Relaxed structures: R-3m Ti5Al2C3(0001) on I41/amd TiO2(112)

10 cells of Ti5Al2C3(0001) on 3 of TiO2(112), with [10-10] along [11-1]; the film is strained by +4.9% and +3.0% in the plane and −2.0% along its normal. The learned potential PET-MAD placed the film on the substrate, for up to three pairs of terminations. DFT then relaxed up to 6 Å on each side of the interface, with the rest of the substrate held and the rest of the film rigid, and the same atoms of each slab alone.

The strained slab of R-3m Ti5Al2C3(0001) alone (20 Al, 30 C and 50 Ti atoms), relaxed in r2SCAN+rVV10:
100
Lattice="0 5.4594 0 -16.0597 0 0 0 0 26.88" pbc="T T F"
Ti -15.933 0.775 6.679
Ti -12.721 0.775 6.679
Ti -9.509 0.775 6.679
Ti -6.297 0.775 6.679
Ti -3.085 0.775 6.679
Ti -14.327 3.505 6.679
Ti -11.115 3.505 6.679
Ti -7.903 3.505 6.679
Ti -4.691 3.505 6.679
Ti -1.479 3.505 6.679
C -15.933 2.598 7.621
C -12.721 2.598 7.621
C -9.509 2.598 7.621
C -6.297 2.598 7.621
C -3.085 2.598 7.621
C -14.327 5.328 7.621
C -11.115 5.328 7.621
C -7.903 5.328 7.621
C -4.691 5.328 7.621
C -1.479 5.328 7.621
Ti -14.327 1.686 8.953
Ti -11.115 1.686 8.953
Ti -7.903 1.686 8.953
Ti -4.691 1.686 8.953
Ti -1.479 1.686 8.953
Ti -15.933 4.416 8.953
Ti -12.721 4.416 8.953
Ti -9.509 4.416 8.953
Ti -6.297 4.416 8.953
Ti -3.085 4.416 8.953
C -15.933 0.774 10.213
C -12.721 0.774 10.213
C -9.509 0.774 10.213
C -6.297 0.774 10.213
C -3.085 0.774 10.213
C -14.327 3.504 10.213
C -11.115 3.504 10.213
C -7.903 3.504 10.213
C -4.691 3.504 10.213
C -1.479 3.504 10.213
Ti -15.933 2.596 11.248
Ti -12.721 2.596 11.248
Ti -9.509 2.596 11.248
Ti -6.297 2.596 11.248
Ti -3.085 2.596 11.248
Ti -14.327 5.325 11.248
Ti -11.115 5.325 11.248
Ti -7.903 5.325 11.248
Ti -4.691 5.325 11.248
Ti -1.479 5.325 11.248
Al -14.327 1.69 13.504
Al -11.116 1.69 13.504
Al -7.904 1.69 13.504
Al -4.692 1.69 13.504
Al -1.48 1.69 13.504
Al -15.934 4.419 13.504
Al -12.722 4.419 13.504
Al -9.51 4.419 13.504
Al -6.298 4.419 13.504
Al -3.086 4.419 13.504
Ti -15.933 2.592 15.712
Ti -12.721 2.592 15.712
Ti -9.509 2.592 15.712
Ti -6.297 2.592 15.712
Ti -3.086 2.592 15.712
Ti -14.327 5.321 15.712
Ti -11.115 5.321 15.712
Ti -7.903 5.321 15.712
Ti -4.691 5.321 15.712
Ti -1.479 5.321 15.712
C -15.932 0.774 16.831
C -12.72 0.774 16.831
C -9.508 0.774 16.831
C -6.296 0.774 16.831
C -3.084 0.774 16.831
C -14.326 3.504 16.831
C -11.114 3.504 16.831
C -7.902 3.504 16.831
C -4.69 3.504 16.831
C -1.478 3.504 16.831
Ti -14.327 1.684 17.959
Ti -11.115 1.684 17.959
Ti -7.903 1.684 17.959
Ti -4.691 1.684 17.959
Ti -1.479 1.684 17.959
Ti -15.933 4.413 17.959
Ti -12.721 4.413 17.959
Ti -9.509 4.413 17.959
Ti -6.297 4.413 17.959
Ti -3.085 4.413 17.959
Al -15.926 2.584 20.139
Al -12.714 2.584 20.139
Al -9.502 2.584 20.139
Al -6.29 2.584 20.139
Al -3.079 2.584 20.139
Al -14.32 5.314 20.139
Al -11.108 5.314 20.139
Al -7.896 5.314 20.139
Al -4.684 5.314 20.139
Al -1.472 5.314 20.139

The interface (20 Al, 30 C, 96 O and 98 Ti atoms), relaxed in r2SCAN+rVV10:
244
Lattice="0 5.4594 0 -16.0597 0 0 0 0 48" pbc="T T F"
O -10.784 2.22 7.318
O -5.431 2.22 7.318
O -0.078 2.22 7.318
O -11.97 4.95 7.32
O -6.616 4.95 7.32
O -1.263 4.95 7.32
Ti -11.832 1.005 8.306
Ti -6.478 1.005 8.306
Ti -1.125 1.005 8.306
Ti -10.923 3.733 8.305
Ti -5.57 3.733 8.305
Ti -0.217 3.733 8.305
O -15.993 0.151 9.299
O -10.64 0.151 9.299
O -5.286 0.151 9.299
O -12.113 2.88 9.3
O -6.76 2.88 9.3
O -1.406 2.88 9.3
O -13.38 0.786 9.56
O -8.027 0.786 9.56
O -2.674 0.786 9.56
O -14.726 3.515 9.562
O -9.373 3.515 9.562
O -4.019 3.515 9.562
Ti -13.465 2.453 10.588
Ti -8.112 2.453 10.588
Ti -2.759 2.453 10.588
Ti -14.641 5.182 10.584
Ti -9.287 5.182 10.584
Ti -3.934 5.182 10.584
O -14.734 1.464 11.553
O -9.381 1.464 11.553
O -4.028 1.464 11.553
O -13.372 4.193 11.555
O -8.019 4.193 11.555
O -2.665 4.193 11.555
O -12.069 2.121 11.938
O -6.716 2.121 11.938
O -1.363 2.121 11.938
O -16.037 4.851 11.937
O -10.683 4.851 11.937
O -5.33 4.851 11.937
Ti -10.707 1.102 12.899
Ti -5.353 1.102 12.899
Ti 0 1.102 12.899
Ti -12.045 3.832 12.899
Ti -6.692 3.832 12.899
Ti -1.338 3.832 12.899
O -12.045 0.102 13.872
O -6.692 0.102 13.872
O -1.338 0.102 13.872
O -10.707 2.831 13.872
O -5.353 2.831 13.872
O 0 2.831 13.872
O -14.721 0.79 14.259
O -9.368 0.79 14.259
O -4.015 0.79 14.259
O -13.383 3.52 14.259
O -8.03 3.52 14.259
O -2.677 3.52 14.259
Ti -14.721 2.519 15.232
Ti -9.368 2.519 15.232
Ti -4.015 2.519 15.232
Ti -13.383 5.249 15.232
Ti -8.03 5.249 15.232
Ti -2.677 5.249 15.232
O -13.383 1.519 16.205
O -8.03 1.519 16.205
O -2.677 1.519 16.205
O -14.721 4.249 16.205
O -9.368 4.249 16.205
O -4.015 4.249 16.205
O -10.707 2.208 16.592
O -5.353 2.208 16.592
O 0 2.208 16.592
O -12.045 4.937 16.592
O -6.692 4.937 16.592
O -1.338 4.937 16.592
Ti -12.045 1.207 17.565
Ti -6.692 1.207 17.565
Ti -1.338 1.207 17.565
Ti -10.707 3.937 17.565
Ti -5.353 3.937 17.565
Ti 0 3.937 17.565
O -10.707 0.207 18.538
O -5.353 0.207 18.538
O 0 0.207 18.538
O -12.045 2.937 18.538
O -6.692 2.937 18.538
O -1.338 2.937 18.538
O -13.383 0.895 18.925
O -8.03 0.895 18.925
O -2.677 0.895 18.925
O -14.721 3.625 18.925
O -9.368 3.625 18.925
O -4.015 3.625 18.925
Ti -13.383 2.625 19.898
Ti -8.03 2.625 19.898
Ti -2.677 2.625 19.898
Ti -14.721 5.354 19.898
Ti -9.368 5.354 19.898
Ti -4.015 5.354 19.898
O -4.053 1.636 20.833
O -7.993 4.366 20.834
O -14.748 1.623 20.895
O -9.378 1.625 20.911
O -13.357 4.353 20.895
O -2.667 4.356 20.911
O -6.712 2.249 21.249
O -5.334 4.979 21.249
O -12.046 2.287 21.334
O -1.373 2.29 21.334
O -10.673 5.02 21.335
O 0.001 5.016 21.334
Ti -5.337 1.249 22.158
Ti -10.714 1.313 22.238
Ti -0.019 1.299 22.243
Ti -12.025 4.029 22.243
Ti -6.708 3.979 22.159
Ti -1.331 4.043 22.238
O -6.504 0.162 23.285
O -5.543 2.892 23.285
O -11.943 0.248 23.359
O -1.296 0.247 23.408
O -3.92 1.013 23.412
O -10.751 2.978 23.408
O -0.103 2.977 23.358
O -8.128 3.744 23.413
O -14.671 1.014 23.571
O -9.298 0.998 23.628
O -13.435 3.744 23.571
O -2.749 3.726 23.627
Ti -7.958 0.059 24.401
Ti -4.087 2.786 24.399
Ti -13.415 0.071 24.522
Ti -9.246 2.732 24.522
Ti -14.69 2.802 24.52
Ti -2.799 5.459 24.523
O -7.626 1.558 25.494
O -4.42 4.285 25.492
O -13.481 1.694 25.598
O -14.63 4.423 25.597
O -3.413 1.574 25.673
O -8.632 4.307 25.674
Al -7.181 1.682 27.245
Al -4.864 4.396 27.244
Al -13.148 1.716 27.345
Al -10.24 1.855 27.296
Al -0.428 1.864 27.32
Al -14.966 4.446 27.343
Al -11.632 4.592 27.318
Al -1.815 4.582 27.294
Al -3.394 1.656 27.424
Al -8.673 4.387 27.424
Ti -5.217 2.628 29.403
Ti -6.842 5.358 29.405
Ti -14.857 2.645 29.489
Ti -8.495 2.637 29.489
Ti -11.667 2.687 29.502
Ti -1.979 2.678 29.493
Ti -13.262 5.375 29.489
Ti -10.081 5.409 29.493
Ti -3.563 5.366 29.489
Ti -0.392 5.416 29.502
C -5.221 0.82 30.524
C -6.838 3.55 30.524
C -14.854 0.841 30.617
C -11.664 0.844 30.618
C -8.44 0.825 30.578
C -1.998 0.843 30.62
C -13.265 3.57 30.618
C -10.061 3.573 30.62
C -3.619 3.554 30.578
C -0.395 3.574 30.618
Ti -13.259 1.748 31.726
Ti -10.048 1.746 31.721
Ti -6.819 1.735 31.656
Ti -3.634 1.744 31.688
Ti -0.402 1.754 31.731
Ti -14.86 4.478 31.726
Ti -11.657 4.484 31.731
Ti -8.425 4.474 31.688
Ti -5.24 4.464 31.656
Ti -2.011 4.475 31.721
Al -14.863 2.645 33.944
Al -11.65 2.645 33.944
Al -8.439 2.645 33.944
Al -5.227 2.645 33.944
Al -2.015 2.645 33.944
Al -13.257 5.374 33.944
Al -10.044 5.374 33.944
Al -6.833 5.374 33.944
Al -3.621 5.374 33.944
Al -0.409 5.374 33.944
Ti -13.256 1.739 36.2
Ti -10.044 1.739 36.2
Ti -6.832 1.739 36.2
Ti -3.62 1.739 36.2
Ti -0.409 1.739 36.2
Ti -14.862 4.469 36.2
Ti -11.65 4.469 36.2
Ti -8.438 4.469 36.2
Ti -5.226 4.469 36.2
Ti -2.014 4.469 36.2
C -14.863 0.831 37.232
C -11.651 0.831 37.232
C -8.439 0.831 37.232
C -5.227 0.831 37.232
C -2.015 0.831 37.232
C -13.257 3.56 37.232
C -10.045 3.56 37.232
C -6.833 3.56 37.232
C -3.621 3.56 37.232
C -0.409 3.56 37.232
Ti -14.863 2.652 38.474
Ti -11.651 2.652 38.474
Ti -8.439 2.652 38.474
Ti -5.227 2.652 38.474
Ti -2.015 2.652 38.474
Ti -13.257 5.381 38.474
Ti -10.045 5.381 38.474
Ti -6.833 5.381 38.474
Ti -3.621 5.381 38.474
Ti -0.409 5.381 38.474
C -13.256 1.738 39.813
C -10.044 1.738 39.813
C -6.832 1.738 39.813
C -3.62 1.738 39.813
C -0.408 1.738 39.813
C -14.862 4.468 39.813
C -11.65 4.468 39.813
C -8.438 4.468 39.813
C -5.226 4.468 39.813
C -2.014 4.468 39.813
Ti -14.862 0.836 40.708
Ti -11.65 0.836 40.708
Ti -8.438 0.836 40.708
Ti -5.226 0.836 40.708
Ti -2.014 0.836 40.708
Ti -13.256 3.566 40.708
Ti -10.044 3.566 40.708
Ti -6.832 3.566 40.708
Ti -3.62 3.566 40.708
Ti -0.408 3.566 40.708

The strained slab of R-3m Ti5Al2C3(0001) alone (20 Al, 30 C and 50 Ti atoms), relaxed in r2SCAN+rVV10:
100
Lattice="0 5.4594 0 -16.0597 0 0 0 0 26.88" pbc="T T F"
Al -13.258 1.773 6.734
Al -10.046 1.773 6.734
Al -6.834 1.774 6.734
Al -3.623 1.773 6.734
Al -0.41 1.772 6.734
Al -14.864 4.502 6.734
Al -11.652 4.501 6.734
Al -8.44 4.501 6.733
Al -5.229 4.502 6.733
Al -2.016 4.501 6.734
Ti -14.865 2.672 8.898
Ti -11.653 2.672 8.899
Ti -8.441 2.672 8.899
Ti -5.229 2.672 8.899
Ti -2.017 2.672 8.898
Ti -13.259 5.402 8.898
Ti -10.047 5.402 8.898
Ti -6.835 5.402 8.898
Ti -3.623 5.402 8.898
Ti -0.411 5.402 8.898
C -14.865 0.853 10.036
C -11.653 0.853 10.036
C -8.441 0.853 10.036
C -5.229 0.853 10.036
C -2.017 0.853 10.036
C -13.259 3.582 10.036
C -10.047 3.582 10.036
C -6.835 3.582 10.036
C -3.623 3.582 10.036
C -0.411 3.582 10.036
Ti -13.26 1.762 11.139
Ti -10.047 1.762 11.139
Ti -6.836 1.762 11.139
Ti -3.623 1.762 11.139
Ti -0.412 1.762 11.139
Ti -14.865 4.492 11.139
Ti -11.653 4.492 11.139
Ti -8.441 4.492 11.139
Ti -5.23 4.492 11.139
Ti -2.018 4.492 11.139
Al -14.868 2.663 13.377
Al -11.656 2.663 13.377
Al -8.444 2.663 13.377
Al -5.232 2.663 13.377
Al -2.02 2.663 13.377
Al -13.262 5.393 13.377
Al -10.05 5.393 13.377
Al -6.838 5.393 13.377
Al -3.626 5.393 13.377
Al -0.414 5.393 13.377
Ti -13.261 1.758 15.633
Ti -10.05 1.758 15.633
Ti -6.838 1.758 15.633
Ti -3.626 1.758 15.633
Ti -0.414 1.758 15.633
Ti -14.867 4.488 15.633
Ti -11.655 4.488 15.633
Ti -8.444 4.488 15.633
Ti -5.232 4.488 15.633
Ti -2.02 4.488 15.633
C -14.868 0.849 16.665
C -11.656 0.849 16.665
C -8.444 0.849 16.665
C -5.232 0.849 16.665
C -2.02 0.849 16.665
C -13.262 3.579 16.665
C -10.05 3.579 16.665
C -6.838 3.579 16.665
C -3.626 3.579 16.665
C -0.414 3.579 16.665
Ti -14.868 2.671 17.907
Ti -11.656 2.671 17.907
Ti -8.444 2.671 17.907
Ti -5.232 2.671 17.907
Ti -2.02 2.671 17.907
Ti -13.262 5.4 17.907
Ti -10.05 5.4 17.907
Ti -6.838 5.4 17.907
Ti -3.626 5.4 17.907
Ti -0.414 5.4 17.907
C -13.261 1.757 19.245
C -10.049 1.757 19.245
C -6.837 1.757 19.245
C -3.625 1.757 19.245
C -0.413 1.757 19.245
C -14.867 4.487 19.245
C -11.655 4.487 19.245
C -8.443 4.487 19.245
C -5.231 4.487 19.245
C -2.019 4.487 19.245
Ti -14.867 0.855 20.141
Ti -11.655 0.855 20.141
Ti -8.443 0.855 20.141
Ti -5.231 0.855 20.141
Ti -2.019 0.855 20.141
Ti -13.261 3.584 20.141
Ti -10.049 3.584 20.141
Ti -6.837 3.584 20.141
Ti -3.626 3.584 20.141
Ti -0.413 3.584 20.141

The interface (20 Al, 30 C, 96 O and 98 Ti atoms), relaxed in r2SCAN+rVV10:
244
Lattice="0 5.4594 0 -16.0597 0 0 0 0 48" pbc="T T F"
O -10.784 2.22 7.297
O -5.431 2.22 7.297
O -0.078 2.22 7.297
O -11.97 4.95 7.299
O -6.616 4.95 7.299
O -1.263 4.95 7.299
Ti -11.832 1.005 8.284
Ti -6.478 1.005 8.284
Ti -1.125 1.005 8.284
Ti -10.923 3.733 8.284
Ti -5.57 3.733 8.284
Ti -0.217 3.733 8.284
O -15.993 0.151 9.277
O -10.64 0.151 9.277
O -5.286 0.151 9.277
O -12.113 2.88 9.279
O -6.76 2.88 9.279
O -1.406 2.88 9.279
O -13.38 0.786 9.539
O -8.027 0.786 9.539
O -2.674 0.786 9.539
O -14.726 3.515 9.541
O -9.373 3.515 9.541
O -4.019 3.515 9.541
Ti -13.465 2.453 10.566
Ti -8.112 2.453 10.566
Ti -2.759 2.453 10.566
Ti -14.641 5.182 10.563
Ti -9.287 5.182 10.563
Ti -3.934 5.182 10.563
O -14.734 1.464 11.532
O -9.381 1.464 11.532
O -4.028 1.464 11.532
O -13.372 4.193 11.533
O -8.019 4.193 11.533
O -2.665 4.193 11.533
O -12.069 2.121 11.916
O -6.716 2.121 11.916
O -1.363 2.121 11.916
O -16.037 4.851 11.915
O -10.683 4.851 11.915
O -5.33 4.851 11.915
Ti -10.707 1.102 12.878
Ti -5.353 1.102 12.878
Ti 0 1.102 12.878
Ti -12.045 3.832 12.878
Ti -6.692 3.832 12.878
Ti -1.338 3.832 12.878
O -12.045 0.102 13.851
O -6.692 0.102 13.851
O -1.338 0.102 13.851
O -10.707 2.831 13.851
O -5.353 2.831 13.851
O 0 2.831 13.851
O -14.721 0.79 14.238
O -9.368 0.79 14.238
O -4.015 0.79 14.238
O -13.383 3.52 14.238
O -8.03 3.52 14.238
O -2.677 3.52 14.238
Ti -14.721 2.519 15.211
Ti -9.368 2.519 15.211
Ti -4.015 2.519 15.211
Ti -13.383 5.249 15.211
Ti -8.03 5.249 15.211
Ti -2.677 5.249 15.211
O -13.383 1.519 16.183
O -8.03 1.519 16.183
O -2.677 1.519 16.183
O -14.721 4.249 16.183
O -9.368 4.249 16.183
O -4.015 4.249 16.183
O -10.707 2.208 16.571
O -5.353 2.208 16.571
O 0 2.208 16.571
O -12.045 4.937 16.571
O -6.692 4.937 16.571
O -1.338 4.937 16.571
Ti -12.045 1.207 17.544
Ti -6.692 1.207 17.544
Ti -1.338 1.207 17.544
Ti -10.707 3.937 17.544
Ti -5.353 3.937 17.544
Ti 0 3.937 17.544
O -10.707 0.207 18.516
O -5.353 0.207 18.516
O 0 0.207 18.516
O -12.045 2.937 18.516
O -6.692 2.937 18.516
O -1.338 2.937 18.516
O -13.383 0.895 18.904
O -8.03 0.895 18.904
O -2.677 0.895 18.904
O -14.721 3.625 18.904
O -9.368 3.625 18.904
O -4.015 3.625 18.904
Ti -13.383 2.625 19.876
Ti -8.03 2.625 19.876
Ti -2.677 2.625 19.876
Ti -14.721 5.354 19.876
Ti -9.368 5.354 19.876
Ti -4.015 5.354 19.876
O -14.762 1.637 20.809
O -2.637 4.367 20.81
O -9.396 1.623 20.872
O -4.025 1.626 20.889
O -13.373 4.356 20.888
O -8.001 4.354 20.872
O -1.359 2.251 21.231
O -16.041 4.98 21.23
O -12.082 2.288 21.312
O -6.692 2.286 21.312
O -10.705 5.014 21.311
O -5.316 5.02 21.313
Ti -16.042 1.251 22.138
Ti -1.357 3.981 22.141
Ti -10.731 1.297 22.218
Ti -5.359 1.317 22.22
Ti -12.039 4.044 22.218
Ti -6.667 4.03 22.217
O -6.587 0.247 23.337
O -1.143 0.163 23.272
O -0.194 2.891 23.271
O -10.812 2.975 23.335
O -12.002 0.243 23.384
O -14.618 1.021 23.386
O -5.397 2.977 23.385
O -2.78 3.756 23.39
O -9.316 1.014 23.542
O -8.082 3.745 23.542
O -3.94 1.003 23.608
O -13.457 3.725 23.604
Ti -2.601 0.065 24.384
Ti -14.794 2.784 24.38
Ti -8.065 0.072 24.492
Ti -3.891 2.736 24.504
Ti -9.332 2.804 24.488
Ti -13.511 5.456 24.502
O -2.277 1.567 25.478
O -15.114 4.291 25.473
O -8.133 1.69 25.575
O -9.275 4.418 25.572
O -14.13 1.57 25.656
O -3.265 4.309 25.657
Al -1.823 1.698 27.23
Al -15.559 4.388 27.229
Al -7.795 1.72 27.32
Al -11.163 1.858 27.297
Al -4.888 1.869 27.268
Al -9.618 4.451 27.317
Al -12.522 4.593 27.268
Al -6.261 4.584 27.292
Al -14.143 1.659 27.409
Al -3.298 4.394 27.409
Ti -15.932 2.64 29.414
Ti -1.49 5.37 29.418
Ti -3.133 2.647 29.486
Ti -12.704 2.683 29.484
Ti -9.508 2.654 29.471
Ti -6.316 2.689 29.488
Ti -14.288 5.376 29.486
Ti -11.104 5.418 29.488
Ti -7.912 5.383 29.472
Ti -4.719 5.413 29.485
C -15.936 0.831 30.461
C -12.712 0.849 30.53
C -9.503 0.844 30.52
C -6.315 0.849 30.522
C -3.085 0.832 30.502
C -14.335 3.561 30.502
C -11.106 3.578 30.522
C -7.918 3.574 30.521
C -4.709 3.579 30.53
C -1.486 3.562 30.462
Ti -1.479 1.747 31.762
Ti -14.336 1.755 31.777
Ti -11.116 1.761 31.79
Ti -7.91 1.753 31.787
Ti -4.702 1.757 31.791
Ti -15.942 4.477 31.762
Ti -12.719 4.486 31.791
Ti -9.511 4.482 31.787
Ti -6.306 4.49 31.791
Ti -3.085 4.485 31.778
C -15.937 2.666 33.058
C -12.726 2.666 33.058
C -9.514 2.666 33.058
C -6.302 2.666 33.058
C -3.09 2.666 33.058
C -14.331 5.396 33.058
C -11.119 5.396 33.058
C -7.907 5.396 33.058
C -4.696 5.396 33.058
C -1.484 5.396 33.058
Ti -15.937 0.846 34.095
Ti -12.725 0.846 34.095
Ti -9.513 0.846 34.095
Ti -6.301 0.846 34.095
Ti -3.089 0.846 34.095
Ti -14.331 3.575 34.095
Ti -11.119 3.575 34.095
Ti -7.907 3.575 34.095
Ti -4.695 3.575 34.095
Ti -1.483 3.575 34.095
Al -14.332 1.752 36.35
Al -11.12 1.752 36.35
Al -7.908 1.752 36.35
Al -4.696 1.752 36.35
Al -1.484 1.752 36.35
Al -15.938 4.481 36.35
Al -12.726 4.481 36.35
Al -9.514 4.481 36.35
Al -6.302 4.481 36.35
Al -3.09 4.481 36.35
Ti -15.938 0.852 38.558
Ti -12.726 0.852 38.558
Ti -9.514 0.852 38.558
Ti -6.302 0.852 38.558
Ti -3.09 0.852 38.558
Ti -14.332 3.582 38.558
Ti -11.12 3.582 38.558
Ti -7.908 3.582 38.558
Ti -4.696 3.582 38.558
Ti -1.484 3.582 38.558
C -15.938 2.671 39.703
C -12.726 2.671 39.703
C -9.514 2.671 39.703
C -6.302 2.671 39.703
C -3.09 2.671 39.703
C -14.332 5.4 39.703
C -11.12 5.4 39.703
C -7.908 5.4 39.703
C -4.696 5.4 39.703
C -1.484 5.4 39.703
Ti -14.332 1.764 40.732
Ti -11.12 1.764 40.732
Ti -7.908 1.764 40.732
Ti -4.696 1.764 40.732
Ti -1.484 1.764 40.732
Ti -15.938 4.494 40.732
Ti -12.726 4.494 40.732
Ti -9.514 4.494 40.732
Ti -6.302 4.494 40.732
Ti -3.09 4.494 40.732

The strained slab of R-3m Ti5Al2C3(0001) alone (20 Al, 30 C and 50 Ti atoms), relaxed in r2SCAN+rVV10:
100
Lattice="0 5.4594 0 -16.0597 0 0 0 0 26.88" pbc="T T F"
Al -14.329 1.775 6.704
Al -11.117 1.775 6.704
Al -7.905 1.775 6.704
Al -4.693 1.775 6.704
Al -1.482 1.775 6.704
Al -15.935 4.505 6.704
Al -12.723 4.505 6.704
Al -9.511 4.505 6.704
Al -6.3 4.505 6.704
Al -3.087 4.505 6.704
Ti -15.936 2.674 8.893
Ti -12.725 2.674 8.893
Ti -9.512 2.674 8.893
Ti -6.301 2.674 8.893
Ti -3.089 2.674 8.893
Ti -14.331 5.403 8.893
Ti -11.118 5.403 8.893
Ti -7.907 5.403 8.893
Ti -4.695 5.403 8.893
Ti -1.483 5.403 8.893
C -15.937 0.855 9.945
C -12.725 0.855 9.945
C -9.513 0.855 9.945
C -6.301 0.855 9.945
C -3.089 0.855 9.945
C -14.331 3.584 9.945
C -11.119 3.584 9.945
C -7.907 3.584 9.945
C -4.695 3.584 9.945
C -1.483 3.584 9.945
Ti -14.331 1.766 11.209
Ti -11.119 1.766 11.209
Ti -7.907 1.766 11.209
Ti -4.695 1.766 11.209
Ti -1.483 1.766 11.209
Ti -15.937 4.496 11.209
Ti -12.725 4.496 11.209
Ti -9.513 4.496 11.209
Ti -6.301 4.496 11.209
Ti -3.089 4.496 11.209
C -15.937 2.678 12.491
C -12.725 2.678 12.491
C -9.513 2.678 12.491
C -6.301 2.678 12.491
C -3.089 2.678 12.491
C -14.331 5.408 12.491
C -11.119 5.408 12.491
C -7.907 5.408 12.491
C -4.695 5.408 12.491
C -1.483 5.408 12.491
Ti -15.937 0.858 13.527
Ti -12.725 0.858 13.527
Ti -9.513 0.858 13.527
Ti -6.301 0.858 13.527
Ti -3.089 0.858 13.527
Ti -14.331 3.587 13.527
Ti -11.119 3.587 13.527
Ti -7.907 3.587 13.527
Ti -4.695 3.587 13.527
Ti -1.483 3.587 13.527
Al -14.331 1.764 15.783
Al -11.119 1.764 15.783
Al -7.907 1.764 15.783
Al -4.695 1.764 15.783
Al -1.483 1.764 15.783
Al -15.937 4.493 15.783
Al -12.725 4.493 15.783
Al -9.513 4.493 15.783
Al -6.301 4.493 15.783
Al -3.089 4.493 15.783
Ti -15.937 0.864 17.99
Ti -12.725 0.864 17.99
Ti -9.513 0.864 17.99
Ti -6.301 0.864 17.99
Ti -3.09 0.864 17.99
Ti -14.331 3.593 17.99
Ti -11.119 3.593 17.99
Ti -7.907 3.593 17.99
Ti -4.696 3.593 17.99
Ti -1.484 3.593 17.99
C -15.937 2.682 19.136
C -12.725 2.682 19.136
C -9.513 2.682 19.136
C -6.301 2.682 19.136
C -3.09 2.682 19.136
C -14.331 5.412 19.136
C -11.119 5.412 19.136
C -7.907 5.412 19.136
C -4.696 5.412 19.136
C -1.484 5.412 19.136
Ti -14.332 1.776 20.164
Ti -11.12 1.776 20.164
Ti -7.908 1.776 20.164
Ti -4.696 1.776 20.164
Ti -1.484 1.776 20.164
Ti -15.938 4.505 20.164
Ti -12.726 4.505 20.164
Ti -9.514 4.505 20.164
Ti -6.302 4.505 20.164
Ti -3.09 4.505 20.164
